Relaxed structures from a DFT study of these cases:
- an inhibitor layer of trichloro(propyl)silane (bound by Si(nPr)Cl3 + H* → SiC3H7Cl2* + HCl) on amorphous Si3N4 with 4.3 NH2 and 4.3 NH per nm²
- a full inhibitor layer of trichloro(propyl)silane (bound by Si(nPr)Cl3 + H* → SiC3H7Cl2* + HCl) on amorphous Si3N4 with 4.3 NH2 and 4.3 NH per nm²

They can include metastable forms and reference structures, such as a clean host or a free molecule. Learned potentials proposed many of the starting structures, and made any amorphous part.

A slab (C6Cl4H40N46Si33), relaxed in r2SCAN+rVV10 with the first 39 atoms held:
129
Lattice="10.7284 0 0 0.5929 10.8538 0 0 0 30" pbc="T T F"
H 2.188 4.547 6
H 5.754 2.33 6.18
H 10.494 4.261 6.169
H 3.997 7.335 6.398
H 6.981 8.052 6.417
H 3.483 2.948 6.589
H 6.258 10.457 6.727
H 5.228 4.859 6.786
Si 1.007 4.577 6.898
H 1.956 8.568 7.009
H 10.335 1.802 7.178
N 3.734 6.919 7.282
Si 5.192 1.868 7.478
N 3.711 2.662 7.536
N 8.811 6.255 7.483
H 2.967 10.382 7.474
N 5.474 0.144 7.553
H 8.732 0.884 7.606
H 11.187 8.916 7.608
N 0.959 6.191 7.706
Si 7.428 7.49 7.714
N 8.138 0.096 7.828
Si 4.791 5.75 7.882
Si 2.231 7.385 7.867
N 10.335 8.554 8.019
N 1.193 3.546 8.275
Si 10.277 6.88 8.401
N 3.258 10.443 8.433
Si 10.619 2.415 8.501
N 6.178 6.616 8.522
Si 6.697 0.455 8.707
N 6.376 2.136 8.839
Si 2.889 3.427 8.774
Si 9.291 9.658 8.783
Si 8.696 4.95 8.914
N 7.897 8.588 8.904
N 9.094 3.269 8.985
N 3.942 4.813 9.137
N 2.371 7.853 9.543
Si 2.266 0.795 9.618
N 0.543 1.142 9.561
Si 3.486 9.26 9.629
Si 7.494 3.031 9.837
N 9.798 5.962 9.787
N 7.272 4.741 9.888
N 3.081 2.263 10
N 4.979 8.623 10
Si 6.637 8.917 10.04
Si 6.425 6.201 10.219
N 7.098 10.533 10.342
N 9.639 10.53 10.311
Si 3.919 5.093 10.825
N 3.429 10.557 10.811
Si 10.522 0.271 10.886
Si 1.965 7.058 11.089
N 7.033 7.594 11.107
N 5.011 6.282 11.248
N 2.289 5.339 11.253
Si 10.03 5.739 11.447
N 7.775 2.465 11.461
Si 8.419 10.344 11.507
Si 3.643 2.449 11.63
N 4.629 3.795 11.628
Si 4.704 7.942 11.619
N 0.97 9.671 11.564
N 11.109 7.054 11.742
N 10.523 4.11 11.822
N 3.028 7.988 12.133
N 4.732 1.27 12.241
N 10.47 1.344 12.271
Si 9.433 2.772 12.278
Si 4.376 10.703 12.273
Si 1.46 4.268 12.395
Si 10.63 8.576 12.367
N 8.965 8.87 12.359
Si 6.44 1.763 12.536
H 5.008 4.05 12.534
N 8.708 6.019 12.499
N 2.21 2.694 12.582
Si 7.921 7.517 12.553
N 5.249 9.273 12.597
Si 2.146 9.369 12.796
N 7.371 0.38 12.891
Si 1.254 1.399 13.234
H 8.653 5.392 13.293
N 2.921 10.824 13.311
H 5.784 9.13 13.449
H 7.9 10.7 13.746
N 0.862 8.765 13.845
N 6.26 2.832 13.888
N 9.026 3.208 13.911
N 1.596 5.025 13.923
H 7.093 3.425 13.979
H 1.31 5.99 14.016
N 7.077 7.686 14.053
H 9.832 3.607 14.382
H 6.474 6.93 14.351
H 8.698 2.448 14.499
N 0.793 1.82 14.841
H 1.359 4.501 14.753
H 7.663 7.961 14.833
H 3.277 3.168 14.974
H 10.699 1.351 15.202
Si 5.552 2.506 15.402
H 1.54 1.708 15.516
Si 0.538 8.78 15.481
Cl 5.192 0.477 15.637
H 4.209 4.485 15.611
C 3.992 3.419 15.766
Cl 9.798 10.196 15.949
Cl 10.355 7.002 16.058
H 2.482 10.031 16.12
H 2.772 8.31 16.216
C 2.052 9.092 16.494
Cl 6.956 3.025 16.834
H 1.328 3.771 16.779
C 3.395 3.206 17.16
H 2.378 5.121 17.21
H 3.141 2.148 17.296
C 2.164 4.069 17.416
H 4.158 3.425 17.913
C 1.887 9.142 18.013
H 1.111 9.867 18.274
H 1.529 8.171 18.37
H 3.546 10.487 18.385
H 1.831 3.991 18.452
H 3.973 8.781 18.484
C 3.19 9.507 18.713
H 3.068 9.54 19.797
